Relaxed structures: P21/m HfTe3(001) on Fddd TiSi2(001)

4 cells of HfTe3(001) on 5 of TiSi2(001), with [010] along [010]; the film is strained by +4.7% and +1.2% in the plane and −1.9% along its normal. The learned potential PET-MAD placed the film on the substrate, for up to three pairs of terminations. DFT then relaxed up to 6 Å on each side of the interface, with the rest of the substrate held and the rest of the film rigid, and the same atoms of each slab alone.

The interface (16 Hf, 60 Si, 48 Te and 30 Ti atoms), relaxed in r2SCAN+rVV10:
154
Lattice="7.1139 4.1312 0 -9.5546 8.2623 0 0 0 43.2" pbc="T T F"
Si 2.381 1.488 6.724
Si -0.024 2.642 6.726
Ti -2.403 4.13 6.702
Ti 2.353 4.13 6.702
Ti 7.11 4.13 6.702
Si -4.774 5.619 6.724
Si -0.018 5.619 6.724
Si 4.739 5.619 6.724
Si -7.18 6.773 6.726
Si -2.423 6.773 6.726
Si 2.334 6.773 6.726
Ti -4.802 8.261 6.702
Ti -0.046 8.261 6.702
Si -2.417 9.75 6.724
Si -4.822 10.904 6.726
Si 0.021 1.376 8.833
Si -2.422 2.752 8.832
Si 2.334 2.752 8.832
Ti -0.022 4.131 8.806
Ti 4.735 4.131 8.806
Si -2.378 5.507 8.833
Si 2.378 5.507 8.833
Si -4.821 6.883 8.832
Si -0.065 6.883 8.832
Ti -7.177 8.262 8.806
Ti -2.421 8.262 8.806
Ti 2.336 8.262 8.806
Si -4.777 9.638 8.833
Si -0.021 9.638 8.833
Si -2.464 11.014 8.832
Ti -1.2 2.065 10.94
Ti 3.556 2.065 10.94
Si -3.562 3.47 10.938
Si 1.195 3.47 10.938
Si 5.951 3.47 10.938
Si -1.241 4.792 10.938
Si 3.515 4.792 10.938
Ti -3.599 6.196 10.94
Ti 1.157 6.197 10.94
Si -5.961 7.601 10.938
Si -1.204 7.601 10.938
Si -8.396 8.923 10.938
Si -3.64 8.923 10.938
Si 1.116 8.923 10.938
Ti -1.242 10.328 10.94
Si 1.181 7.579 13.03
Si -1.277 8.944 13.031
Ti 1.171 2.064 13.081
Si -1.182 3.459 13.072
Si 3.564 3.462 13.061
Si -3.6 4.801 13.051
Si 1.131 4.801 13.063
Si 5.891 4.8 13.058
Ti -5.995 6.194 13.055
Ti -1.215 6.198 13.054
Ti 3.538 6.188 13.052
Si -8.339 7.591 13.061
Si -3.608 7.592 13.051
Si -6.027 8.933 13.071
Ti -3.635 10.335 13.053
Ti -0.046 8.262 15.109
Ti 0.002 0.008 15.189
Si -0.049 2.764 15.236
Si 4.706 2.778 15.212
Ti -2.405 4.135 15.21
Ti 2.334 4.115 15.197
Si -4.768 5.483 15.156
Si -0.013 5.519 15.23
Si 4.743 5.478 15.212
Si -7.199 6.875 15.236
Si -2.441 6.914 15.156
Si 2.319 6.886 15.159
Ti -4.805 8.258 15.207
Si -7.166 9.619 15.239
Si -2.415 9.642 15.161
Si -2.397 5.695 17.25
Si -4.845 6.697 17.246
Si -2.429 10.915 17.25
Si -0.044 1.458 17.299
Si -2.475 2.618 17.262
Si 2.332 2.651 17.305
Si 2.286 5.619 17.25
Si -0.089 6.942 17.28
Si -0.041 9.577 17.289
Si -4.775 9.767 17.265
Ti 2.347 8.231 17.357
Ti -2.454 8.3 17.361
Ti -0.053 4.146 17.499
Ti -7.189 8.232 17.515
Ti 4.7 4.126 17.555
Te 0.343 3.351 20.237
Te 2.44 7.959 20.177
Te -2.704 8.537 20.176
Te -7.731 9.01 20.24
Te 3.904 5.376 20.311
Te -1.158 5.845 20.329
Te -6.271 6.495 20.323
Te -4.189 11.107 20.313
Hf -2.162 3.562 21.904
Hf 1.352 5.637 21.893
Hf -5.235 8.777 21.902
Hf -1.647 10.855 21.899
Te -0.692 1.027 23.034
Te 2.835 3.074 23.035
Te -3.708 6.185 23.014
Te -0.149 8.247 23.004
Te -0.409 4.614 23.988
Te 3.124 6.703 23.967
Te -6.994 7.742 23.989
Te -3.419 9.781 23.967
Hf 1.07 2.052 25.157
Hf 4.627 4.118 25.157
Hf -5.485 5.15 25.157
Hf -1.929 7.216 25.157
Te -3.004 4.933 26.742
Te 0.553 6.999 26.742
Te -6.003 10.097 26.742
Te -2.446 12.163 26.742
Te -1.39 2.235 26.8
Te 2.167 4.3 26.8
Te -4.389 7.398 26.8
Te -0.832 9.464 26.8
Te -0.466 4.653 30.094
Te 3.091 6.719 30.094
Te -7.022 7.751 30.094
Te -3.465 9.817 30.094
Te 1.163 1.931 30.173
Te 4.72 3.997 30.173
Te -5.392 5.03 30.173
Te -1.835 7.095 30.173
Hf -2.917 4.818 31.762
Hf 0.64 6.883 31.762
Hf -5.916 9.982 31.762
Hf -2.359 12.047 31.762
Te -1.425 2.255 32.897
Te 2.132 4.321 32.897
Te -4.423 7.419 32.897
Te -0.867 9.485 32.897
Te -1.142 5.858 33.897
Te 2.415 7.923 33.897
Te -7.698 8.956 33.897
Te -4.141 11.022 33.897
Hf 0.352 3.29 35.028
Hf 3.91 5.356 35.028
Hf -6.203 6.388 35.028
Hf -2.646 8.454 35.028
Te -0.722 1.042 36.654
Te 2.835 3.107 36.654
Te -2.116 3.452 36.672
Te 1.441 5.517 36.672
Te -3.72 6.206 36.654
Te -0.164 8.271 36.654
Te -5.115 8.616 36.672
Te -1.558 10.681 36.672

The strained slab of P21/m HfTe3(001) alone (16 Hf and 48 Te atoms), relaxed in r2SCAN+rVV10:
64
Lattice="7.1139 4.1312 0 -9.5546 8.2623 0 0 0 30.24" pbc="T T F"
Te 0.228 3.438 6.899
Te 3.784 5.504 6.899
Te -1.167 5.817 6.922
Te -6.329 6.536 6.9
Te 2.39 7.883 6.921
Te -2.772 8.602 6.9
Te -7.723 8.915 6.922
Te -4.166 10.981 6.922
Hf -2.244 3.588 8.566
Hf 1.313 5.654 8.566
Hf -5.243 8.752 8.567
Hf -1.686 10.817 8.567
Te -0.748 1.014 9.691
Te 2.808 3.079 9.691
Te -3.747 6.177 9.691
Te -0.19 8.243 9.691
Te -0.465 4.621 10.68
Te 3.092 6.687 10.68
Te -7.021 7.719 10.681
Te -3.464 9.785 10.681
Hf 1.03 2.047 11.819
Hf 4.587 4.112 11.819
Hf -5.526 5.145 11.819
Hf -1.969 7.211 11.819
Te -3.045 4.928 13.403
Te 0.512 6.993 13.403
Te -6.043 10.092 13.403
Te -2.487 12.157 13.403
Te -1.43 2.229 13.462
Te 2.127 4.295 13.462
Te -4.429 7.393 13.462
Te -0.872 9.459 13.462
Te 1.123 1.926 16.835
Te 4.68 3.992 16.835
Te -0.507 4.648 16.755
Te -5.433 5.024 16.835
Te 3.05 6.713 16.755
Te -1.876 7.09 16.835
Te -7.062 7.746 16.755
Te -3.506 9.812 16.755
Hf -2.957 4.812 18.423
Hf 0.6 6.878 18.423
Hf -5.956 9.976 18.423
Hf -2.399 12.042 18.423
Te -1.465 2.25 19.559
Te 2.092 4.315 19.559
Te -4.464 7.414 19.559
Te -0.907 9.479 19.559
Te -1.183 5.852 20.558
Te 2.374 7.918 20.558
Te -7.739 8.951 20.558
Te -4.182 11.016 20.558
Hf 0.312 3.285 21.689
Hf 3.869 5.35 21.689
Hf -6.244 6.383 21.689
Hf -2.687 8.449 21.689
Te -0.762 1.036 23.316
Te 2.795 3.102 23.316
Te -2.157 3.446 23.334
Te 1.4 5.512 23.334
Te -3.761 6.2 23.316
Te -0.204 8.266 23.316
Te -5.156 8.61 23.334
Te -1.599 10.676 23.334
